Relaxed structures from a DFT study of the reaction C8H18O3P* + H* → OctPO3H2 at a full inhibitor layer of octylphosphonic acid (bound by OctPO3H2 + OH* → PC8H18O3* + H2O; 0.7 per nm²) on methylated amorphous SiO2 (a model of SiOCH), with 2.8 Si-CH3 and 1.4 OH per nm²

They can include metastable forms and reference structures, such as a clean host or a free molecule. Learned potentials proposed many of the starting structures, and made any amorphous part.

A slab (C4H18O55Si29), relaxed in r2SCAN+rVV10 with the first 34 atoms held:
106
Lattice="12.0481 0 0 -0.1842 12.0409 0 0 0 30" pbc="T T F"
H 6.495 8.504 6
H 1.397 2.37 6.221
H 5.891 4.253 6.189
H 11.44 11.547 6.235
O 0.269 11.591 6.618
O 0.771 2.226 6.933
O 8.161 3.645 7.092
H 10.633 4.226 7.212
Si 6.606 3.958 7.436
Si 6.571 8.685 7.449
Si 0.771 0.764 7.654
O 7.192 10.182 7.744
H 2.94 4.14 7.884
Si 9.444 3.98 8.027
O 5.941 2.668 8.148
O 7.549 7.546 8.092
O 5.076 8.57 8.086
O 2.237 0.405 8.21
O 6.488 5.182 8.481
O 9.145 0.083 8.704
O 11.695 0.874 8.784
O 9.067 5.368 8.81
O 3.884 10.753 8.875
O 9.703 2.679 8.951
Si 7.654 6.183 8.968
Si 7.948 10.878 9.001
Si 3.326 0.06 9.346
Si 10.2 1.178 9.301
Si 4.285 9.267 9.312
O 8.806 9.659 9.647
O 2.968 8.441 9.835
O 6.863 11.426 10.101
O 5.329 9.28 10.562
O 2.308 11.819 10.685
Si 3.104 4.291 9.337
O 3.169 5.885 9.469
O 4.467 1.143 9.63
Si 5.39 2.45 9.652
O 4.459 3.705 10.025
O 1.87 3.613 10.143
O 7.301 6.438 10.516
Si 2.873 7.014 10.559
O 6.623 2.304 10.707
O 10.341 1.16 10.891
O 1.387 6.727 11.144
Si 9.131 9.42 11.224
O 11.736 3.378 11.475
O 10.599 9.999 11.498
O 8.965 3.24 11.635
Si 1.316 3.352 11.644
O 4.088 7.076 11.637
Si 7.079 11.492 11.73
Si 10.427 2.521 11.79
O 8.976 7.918 11.753
Si 7.578 2.468 11.993
Si 7.655 6.986 11.997
Si 4.978 8.415 11.95
Si 1.908 0.287 12.102
O 8.069 10.294 12.092
O 1.882 1.925 12.19
O 8.197 0.822 12.313
O 0.192 11.864 12.273
O 6.402 7.905 12.527
O 1.707 4.607 12.617
Si 1.101 6.14 12.635
O 5.816 11.557 12.696
Si 11.275 10.694 12.786
O 4.076 9.32 12.936
O 7.971 5.81 13.021
O 11.631 6.075 13.186
O 2.568 11.559 13.231
O 10.513 1.938 13.288
O 6.829 2.849 13.315
O 0.033 9.528 13.535
O 1.794 7.29 13.562
Si 9.472 0.779 13.692
O 10.076 11.412 13.683
Si 3.304 10.313 13.976
Si 0.995 8.492 14.351
Si 5.837 11.637 14.417
Si 8.293 5.429 14.611
H 6.818 9.432 14.673
O 8.446 3.842 14.812
Si 11.29 6.234 14.815
O 2.218 9.45 14.85
H 8.123 10.596 14.836
O 6.162 1.107 14.853
O 8.617 1.274 14.913
Si 7.332 2.438 14.931
O 4.407 11.002 14.907
O 9.69 6.24 14.961
C 7.074 10.422 15.057
O -0.046 7.668 15.296
H 11.594 3.898 15.429
H 5.985 5.783 15.38
H 6.919 7.278 15.441
H 1.071 4.785 15.621
C 6.961 6.204 15.627
C -0.011 4.842 15.755
H 6.966 10.398 16.144
H 5.652 3.37 16.451
C 6.65 2.944 16.59
H 7.13 6.055 16.694
H 11.837 4.954 16.823
H 7.265 3.669 17.118
H 6.513 2.055 17.207
